Relaxed structures: Pm-3m LiTl(100) on I41/amd YVO4(110)

8 cells of LiTl(100) on 3 of YVO4(110), with [01-1] along [1-10]; the film is strained by +3.6% and −2.8% in the plane and +0.2% along its normal. The learned potential PET-MAD placed the film on the substrate, for up to three pairs of terminations. DFT then relaxed up to 6 Å on each side of the interface, with the rest of the substrate held and the rest of the film rigid, and the same atoms of each slab alone.

The interface (32 Li, 96 O, 32 Tl, 24 V and 24 Y atoms), relaxed in r2SCAN+rVV10:
208
Lattice="-8.5175 5.3275 0 -0.7395 -10.6549 0 0 0 46.08" pbc="T T F"
O -2.049 -9.444 6.519
O -2.013 -6.54 6.51
O -4.642 -4.116 6.519
O -4.606 -1.213 6.51
O -7.234 1.211 6.519
O -7.198 4.115 6.51
V -2.037 -7.99 7.382
V -4.629 -2.663 7.382
V -7.222 2.665 7.382
Y -6.298 -5.327 7.611
Y -0.373 -5.327 7.611
Y -2.965 0.001 7.611
O -3.47 -8.358 8.332
O -0.611 -7.622 8.342
O -6.062 -3.031 8.332
O -3.203 -2.294 8.342
O -8.655 2.297 8.332
O -5.796 3.033 8.342
O -4.717 -5.743 9.109
O -7.878 -4.906 9.103
O -1.953 -4.906 9.103
O -7.31 -0.416 9.109
O -1.385 -0.416 9.109
O -4.546 0.421 9.103
V -3.332 -5.327 10.02
Y -7.591 -2.663 9.967
Y -1.666 -2.663 9.967
V -5.925 0.001 10.02
V 0 0.001 10.02
Y -4.259 2.664 9.967
O -0.936 -9.244 10.941
O -3.131 -6.741 10.934
O -3.529 -3.916 10.941
O -5.724 -1.414 10.934
O -6.121 1.411 10.941
O -8.316 3.914 10.934
O -6.095 -6.743 11.59
O -6.493 -3.913 11.588
O -0.568 -3.913 11.588
O -8.688 -1.416 11.59
O -2.763 -1.416 11.59
O -3.16 1.415 11.588
Y -2.036 -7.991 12.52
V -6.295 -5.327 12.52
V -0.37 -5.327 12.52
Y -4.628 -2.664 12.52
V -2.962 0 12.52
Y -7.221 2.664 12.52
O -7.662 -5.763 13.449
O -1.738 -5.763 13.449
O -4.927 -4.892 13.449
O -4.33 -0.435 13.449
O -7.52 0.435 13.449
O -1.595 0.435 13.449
O -3.631 -7.556 14.103
O -8.959 -3.099 14.103
O -3.034 -3.099 14.103
O -6.223 -2.228 14.103
O -0.298 -2.228 14.103
O -5.627 2.228 14.103
Y -3.332 -5.327 15.031
V -7.591 -2.664 15.031
V -1.666 -2.664 15.031
Y -5.925 0 15.031
Y 0 0 15.031
V -4.259 2.664 15.031
O -5.205 -6.571 15.96
O -7.384 -4.084 15.96
O -1.459 -4.084 15.96
O -7.798 -1.243 15.96
O -1.873 -1.244 15.96
O -4.052 1.244 15.96
O -1.829 -9.412 16.614
O -2.243 -6.571 16.614
O -4.421 -4.084 16.614
O -4.836 -1.244 16.614
O -7.014 1.244 16.614
O -7.428 4.084 16.614
V -2.036 -7.991 17.543
Y -6.295 -5.327 17.543
Y -0.37 -5.327 17.543
V -4.628 -2.664 17.543
Y -2.962 0 17.543
V -7.221 2.664 17.543
O -3.404 -8.426 18.472
O -0.668 -7.556 18.472
O -5.996 -3.099 18.472
O -3.261 -2.228 18.472
O -8.589 2.229 18.472
O -5.854 3.099 18.472
O -4.7 -5.763 19.126
O -7.889 -4.892 19.126
O -1.964 -4.892 19.126
O -7.293 -0.435 19.126
O -1.368 -0.435 19.126
O -4.557 0.435 19.126
V -3.332 -5.327 20.055
Y -7.591 -2.664 20.055
Y -1.666 -2.664 20.055
V -5.925 0 20.055
V 0 0 20.055
Y -4.259 2.664 20.055
O -0.937 -9.242 21.001
O -3.121 -6.736 21.003
O -3.543 -3.919 21.003
O -5.728 -1.419 20.99
O -6.124 1.411 21.003
O -8.311 3.914 20.997
O -2.745 -1.431 21.63
O -3.163 1.427 21.625
O -6.09 -6.76 21.67
O -6.509 -3.9 21.652
O -0.573 -3.899 21.655
O -8.668 -1.432 21.657
V -2.963 -0.003 22.52
Y -2.01 -7.991 22.564
V -6.316 -5.326 22.56
Y -4.664 -2.667 22.555
V -8.87 0 22.553
Y -7.218 2.666 22.558
O -4.348 -0.474 23.442
O -7.691 -5.765 23.507
O -1.71 -5.781 23.524
O -4.968 -4.872 23.542
O -7.5 0.457 23.502
O -1.605 0.466 23.49
O -3.608 -7.561 24.168
O -3.073 -3.102 24.154
O -0.251 -2.245 24.229
O -9.002 -3.03 24.31
O -6.201 -2.286 24.296
O -5.684 2.279 24.278
Y -3.334 -5.336 24.884
Y -5.884 -0.005 24.887
Y -0.039 0.009 24.907
V -1.691 -2.663 25.088
V -4.224 2.632 25.136
V -7.597 -2.649 25.273
O -4.085 1.117 25.962
O -4.959 -6.535 26.139
O -1.675 -4.124 26.103
O -1.822 -1.239 26.061
O -7.663 -4.212 26.188
O -7.506 -1.089 26.201
Li -6.178 -5.216 26.731
Li -0.492 -5.427 26.792
Li -2.953 -0.004 27.023
Li -1.959 -3.084 27.735
Li -4.589 -7.18 27.889
Li -8.472 -4.345 27.895
Li -6.664 -0.812 27.898
Li -7.106 2.744 28.122
Tl -2.312 -8.537 29.142
Tl -4.274 -1.959 29.187
Tl -3.26 -5.158 29.301
Tl -4.989 1.256 29.318
Tl -0.718 -1.094 29.353
Tl -6.612 -5.802 29.53
Tl -8.488 0.742 29.502
Tl -7.508 -2.597 29.695
Li -4.467 -7.274 31.025
Li -2.064 -3.148 31.044
Li -1.206 -6.567 31.138
Li -2.882 0.087 31.062
Li -8.836 -4.552 31.184
Li -5.313 -3.894 31.196
Li -6.245 -0.553 31.159
Li -7.139 2.756 31.174
Tl -2.385 -8.553 32.738
Tl -6.644 -5.889 32.738
Tl -3.265 -5.223 32.738
Tl -7.524 -2.56 32.738
Tl -4.145 -1.894 32.738
Tl -0.766 -1.228 32.738
Tl -8.403 0.77 32.738
Tl -5.024 1.436 32.738
Li -4.514 -7.221 34.457
Li -1.135 -6.555 34.457
Li -8.773 -4.558 34.457
Li -5.394 -3.892 34.457
Li -2.015 -3.226 34.457
Li -6.274 -0.562 34.457
Li -2.895 0.104 34.457
Li -7.154 2.768 34.457
Tl -2.393 -8.558 36.166
Tl -6.651 -5.894 36.166
Tl -3.272 -5.228 36.166
Tl -7.531 -2.564 36.166
Tl -4.152 -1.899 36.166
Tl -0.773 -1.233 36.166
Tl -8.411 0.765 36.166
Tl -5.032 1.431 36.166
Li -4.516 -7.224 37.74
Li -1.137 -6.559 37.74
Li -8.774 -4.561 37.74
Li -5.396 -3.895 37.74
Li -2.017 -3.229 37.74
Li -6.275 -0.565 37.74
Li -2.896 0.101 37.74
Li -7.155 2.764 37.74
Tl -2.391 -8.562 39.608
Tl -6.649 -5.898 39.608
Tl -3.27 -5.233 39.608
Tl -7.529 -2.569 39.608
Tl -4.15 -1.903 39.608
Tl -0.771 -1.237 39.608
Tl -8.409 0.761 39.608
Tl -5.03 1.427 39.608

The strained slab of Pm-3m LiTl(100) alone (32 Li and 32 Tl atoms), relaxed in r2SCAN+rVV10:
64
Lattice="-8.5175 5.3275 0 -0.7395 -10.6549 0 0 0 25.6" pbc="T T F"
Li -4.515 -7.228 6.942
Li -1.136 -6.561 6.942
Li -8.774 -4.564 6.942
Li -5.395 -3.898 6.942
Li -2.016 -3.232 6.942
Li -6.274 -0.568 6.942
Li -2.896 0.098 6.942
Li -7.154 2.761 6.942
Tl -2.382 -8.56 8.421
Tl -6.641 -5.897 8.421
Tl -3.262 -5.231 8.421
Tl -7.52 -2.567 8.421
Tl -4.142 -1.901 8.421
Tl -0.763 -1.235 8.421
Tl -8.4 0.763 8.421
Tl -5.021 1.429 8.421
Li -4.503 -7.227 10.132
Li -1.125 -6.561 10.132
Li -8.762 -4.563 10.132
Li -5.383 -3.897 10.132
Li -2.004 -3.231 10.132
Li -6.263 -0.567 10.132
Li -2.884 0.099 10.132
Li -7.143 2.762 10.132
Tl -2.372 -8.559 11.788
Tl -6.63 -5.895 11.788
Tl -3.252 -5.229 11.788
Tl -7.51 -2.565 11.788
Tl -4.131 -1.899 11.788
Tl -0.752 -1.233 11.788
Tl -8.39 0.765 11.788
Tl -5.011 1.43 11.788
Li -4.501 -7.227 13.507
Li -1.122 -6.561 13.507
Li -8.76 -4.563 13.507
Li -5.381 -3.897 13.507
Li -2.002 -3.231 13.507
Li -6.261 -0.567 13.507
Li -2.882 0.099 13.507
Li -7.141 2.762 13.507
Tl -2.379 -8.563 15.215
Tl -6.638 -5.9 15.215
Tl -3.259 -5.234 15.215
Tl -7.518 -2.57 15.215
Tl -4.139 -1.904 15.215
Tl -0.76 -1.238 15.215
Tl -8.398 0.76 15.215
Tl -5.019 1.426 15.215
Li -4.502 -7.23 16.789
Li -1.123 -6.564 16.789
Li -8.761 -4.566 16.789
Li -5.382 -3.9 16.789
Li -2.003 -3.234 16.789
Li -6.262 -0.571 16.789
Li -2.883 0.095 16.789
Li -7.142 2.759 16.789
Tl -2.377 -8.568 18.657
Tl -6.636 -5.904 18.657
Tl -3.257 -5.238 18.657
Tl -7.516 -2.574 18.657
Tl -4.137 -1.908 18.657
Tl -0.758 -1.242 18.657
Tl -8.396 0.755 18.657
Tl -5.017 1.421 18.657

The interface (32 Li, 96 O, 32 Tl, 24 V and 24 Y atoms), relaxed in r2SCAN+rVV10:
208
Lattice="-8.5175 5.3275 0 -0.7395 -10.6549 0 0 0 48" pbc="T T F"
O -2.049 -9.444 7.129
O -2.013 -6.54 7.121
O -4.642 -4.116 7.129
O -4.606 -1.213 7.121
O -7.234 1.211 7.129
O -7.198 4.115 7.121
V -2.037 -7.99 7.992
V -4.629 -2.663 7.992
V -7.222 2.665 7.992
Y -6.298 -5.327 8.221
Y -0.373 -5.327 8.221
Y -2.965 0.001 8.221
O -3.47 -8.358 8.943
O -6.062 -3.031 8.943
O -8.655 2.297 8.943
O -0.611 -7.622 8.953
O -3.203 -2.294 8.953
O -5.796 3.033 8.953
O -4.717 -5.743 9.719
O -7.878 -4.906 9.713
O -1.953 -4.906 9.713
O -7.31 -0.416 9.719
O -1.385 -0.416 9.719
O -4.546 0.421 9.713
V -3.332 -5.327 10.63
Y -7.591 -2.663 10.577
Y -1.666 -2.663 10.577
V -5.925 0.001 10.63
V 0 0.001 10.63
Y -4.259 2.664 10.577
O -3.131 -6.741 11.544
O -5.724 -1.414 11.544
O -8.316 3.914 11.544
O -0.936 -9.244 11.551
O -3.529 -3.916 11.551
O -6.121 1.411 11.551
O -6.095 -6.743 12.2
O -6.493 -3.913 12.198
O -0.568 -3.913 12.198
O -8.688 -1.416 12.2
O -2.763 -1.416 12.2
O -3.16 1.415 12.198
Y -2.036 -7.991 13.13
V -6.295 -5.327 13.13
V -0.37 -5.327 13.13
Y -4.628 -2.664 13.13
V -2.962 0 13.13
Y -7.221 2.664 13.13
O -7.662 -5.763 14.059
O -1.738 -5.763 14.059
O -4.927 -4.892 14.059
O -4.33 -0.435 14.059
O -7.52 0.435 14.059
O -1.595 0.435 14.059
O -3.631 -7.556 14.713
O -8.959 -3.099 14.713
O -3.034 -3.099 14.713
O -6.223 -2.228 14.713
O -0.298 -2.228 14.713
O -5.627 2.228 14.713
Y -3.332 -5.327 15.642
V -7.591 -2.664 15.642
V -1.666 -2.664 15.642
Y -5.925 0 15.642
Y 0 0 15.642
V -4.259 2.664 15.642
O -5.205 -6.571 16.571
O -7.384 -4.084 16.571
O -1.459 -4.084 16.571
O -7.798 -1.243 16.571
O -1.873 -1.244 16.571
O -4.052 1.244 16.571
O -1.829 -9.412 17.225
O -2.243 -6.571 17.225
O -4.421 -4.084 17.225
O -4.836 -1.244 17.225
O -7.014 1.244 17.225
O -7.428 4.084 17.225
V -2.036 -7.991 18.154
Y -6.295 -5.327 18.154
Y -0.37 -5.327 18.154
V -4.628 -2.664 18.154
Y -2.962 0 18.154
V -7.221 2.664 18.154
O -3.404 -8.426 19.082
O -0.668 -7.556 19.082
O -5.996 -3.099 19.082
O -3.261 -2.228 19.082
O -8.589 2.229 19.082
O -5.854 3.099 19.082
O -4.7 -5.763 19.736
O -7.889 -4.892 19.736
O -1.964 -4.892 19.736
O -7.293 -0.435 19.736
O -1.368 -0.435 19.736
O -4.557 0.435 19.736
V -3.332 -5.327 20.665
Y -7.591 -2.664 20.665
Y -1.666 -2.664 20.665
V -5.925 0 20.665
V 0 0 20.665
Y -4.259 2.664 20.665
O -0.942 -9.24 21.602
O -3.133 -6.747 21.597
O -3.535 -3.914 21.607
O -5.721 -1.415 21.604
O -6.122 1.419 21.599
O -8.312 3.914 21.603
O -0.569 -3.915 22.249
O -8.681 -1.412 22.248
O -6.084 -6.739 22.266
O -6.501 -3.908 22.272
O -2.755 -1.421 22.274
O -3.168 1.408 22.258
Y -2.044 -7.99 23.172
V -6.289 -5.325 23.187
Y -4.629 -2.662 23.195
V -8.883 0 23.17
V -2.968 -0.002 23.186
Y -7.208 2.662 23.178
O -7.662 -5.761 24.123
O -1.751 -5.761 24.09
O -4.907 -4.89 24.111
O -4.355 -0.433 24.105
O -7.5 0.434 24.094
O -1.597 0.433 24.125
O -3.585 -7.597 24.824
O -8.998 -3.061 24.781
O -0.26 -2.266 24.781
O -3.09 -3.051 24.863
O -6.167 -2.27 24.865
O -5.683 2.273 24.857
Y -3.32 -5.332 25.579
Y -5.93 0.006 25.588
Y 0 -0.003 25.576
V -1.637 -2.689 25.745
V -7.62 -2.637 25.744
V -4.99 -7.994 25.769
O -1.549 -4.148 26.611
O -7.717 -1.181 26.612
O -5.011 -6.55 26.686
O -7.631 -4.062 26.703
O -1.623 -1.273 26.711
O -4.185 1.215 26.662
Tl -0.548 -5.49 28.851
Tl -4.791 -2.766 29.031
Tl -2.36 1.235 29.029
Tl -3.986 -6.066 29.129
Tl -6.558 3.803 29.066
Tl -8.134 -3.641 29.202
Tl -5.692 0.534 29.163
Tl -1.488 -1.991 29.25
Li -1.764 -7.439 30.847
Li -6.038 -4.821 30.942
Li -2.659 -4.113 30.948
Li -6.941 -1.513 30.933
Li -3.587 -0.747 30.945
Li -7.902 1.833 30.876
Li -4.424 2.537 30.925
Li -0.171 -0.147 31.047
Tl -0.542 -5.48 32.538
Tl -4.803 -2.798 32.496
Tl -5.711 0.544 32.534
Tl -2.311 1.223 32.53
Tl -6.551 3.824 32.512
Tl -3.919 -6.139 32.557
Tl -8.187 -3.454 32.611
Tl -1.439 -2.142 32.629
Li -1.799 -7.463 34.222
Li -6.058 -4.799 34.222
Li -2.679 -4.133 34.222
Li -6.938 -1.469 34.222
Li -3.559 -0.803 34.222
Li -0.18 -0.137 34.222
Li -7.818 1.86 34.222
Li -4.439 2.526 34.222
Tl -3.929 -6.131 35.941
Tl -0.55 -5.465 35.941
Tl -8.188 -3.467 35.941
Tl -4.809 -2.801 35.941
Tl -1.43 -2.135 35.941
Tl -5.688 0.528 35.941
Tl -2.309 1.194 35.941
Tl -6.568 3.858 35.941
Li -1.8 -7.463 37.601
Li -6.059 -4.799 37.601
Li -2.68 -4.133 37.601
Li -6.939 -1.47 37.601
Li -3.56 -0.804 37.601
Li -0.181 -0.138 37.601
Li -7.819 1.86 37.601
Li -4.44 2.526 37.601
Tl -3.938 -6.133 39.311
Tl -0.558 -5.467 39.311
Tl -8.196 -3.469 39.311
Tl -4.817 -2.803 39.311
Tl -1.438 -2.137 39.311
Tl -5.697 0.527 39.311
Tl -2.318 1.193 39.311
Tl -6.577 3.856 39.311
Li -1.812 -7.463 40.79
Li -6.071 -4.8 40.79
Li -2.692 -4.134 40.79
Li -6.95 -1.47 40.79
Li -3.571 -0.804 40.79
Li -0.193 -0.138 40.79
Li -7.83 1.86 40.79
Li -4.451 2.525 40.79

The strained slab of Pm-3m LiTl(100) alone (32 Li and 32 Tl atoms), relaxed in r2SCAN+rVV10:
64
Lattice="-8.5175 5.3275 0 -0.7395 -10.6549 0 0 0 25.6" pbc="T T F"
Tl -3.911 -6.147 7.002
Tl -0.535 -5.481 6.998
Tl -8.168 -3.482 7
Tl -4.795 -2.811 7.004
Tl -1.415 -2.147 7
Tl -5.663 0.513 7.002
Tl -2.295 1.181 7.003
Tl -6.552 3.847 6.998
Li -1.779 -7.477 8.828
Li -6.038 -4.813 8.828
Li -2.666 -4.142 8.824
Li -6.926 -1.478 8.827
Li -3.537 -0.817 8.834
Li -0.166 -0.146 8.826
Li -7.796 1.846 8.819
Li -4.425 2.517 8.832
Tl -3.909 -6.141 10.412
Tl -0.535 -5.472 10.41
Tl -8.168 -3.478 10.41
Tl -4.794 -2.81 10.412
Tl -1.407 -2.149 10.41
Tl -5.671 0.518 10.412
Tl -2.293 1.186 10.412
Tl -6.555 3.849 10.41
Li -1.779 -7.472 12.1
Li -6.038 -4.808 12.1
Li -2.659 -4.142 12.1
Li -6.918 -1.478 12.1
Li -3.539 -0.812 12.1
Li -0.16 -0.147 12.1
Li -7.797 1.851 12.1
Li -4.418 2.517 12.1
Tl -3.908 -6.14 13.819
Tl -0.529 -5.474 13.819
Tl -8.167 -3.476 13.819
Tl -4.788 -2.81 13.819
Tl -1.409 -2.144 13.819
Tl -5.668 0.519 13.819
Tl -2.289 1.185 13.819
Tl -6.548 3.849 13.819
Li -1.78 -7.472 15.478
Li -6.039 -4.808 15.478
Li -2.66 -4.142 15.478
Li -6.919 -1.479 15.478
Li -3.54 -0.813 15.478
Li -0.161 -0.147 15.478
Li -7.798 1.851 15.478
Li -4.419 2.517 15.478
Tl -3.917 -6.142 17.189
Tl -0.538 -5.476 17.189
Tl -8.176 -3.478 17.189
Tl -4.797 -2.812 17.189
Tl -1.418 -2.146 17.189
Tl -5.677 0.518 17.189
Tl -2.298 1.184 17.189
Tl -6.557 3.847 17.189
Li -1.791 -7.473 18.667
Li -6.05 -4.809 18.667
Li -2.671 -4.143 18.667
Li -6.93 -1.479 18.667
Li -3.551 -0.813 18.667
Li -0.172 -0.147 18.667
Li -7.81 1.851 18.667
Li -4.431 2.516 18.667
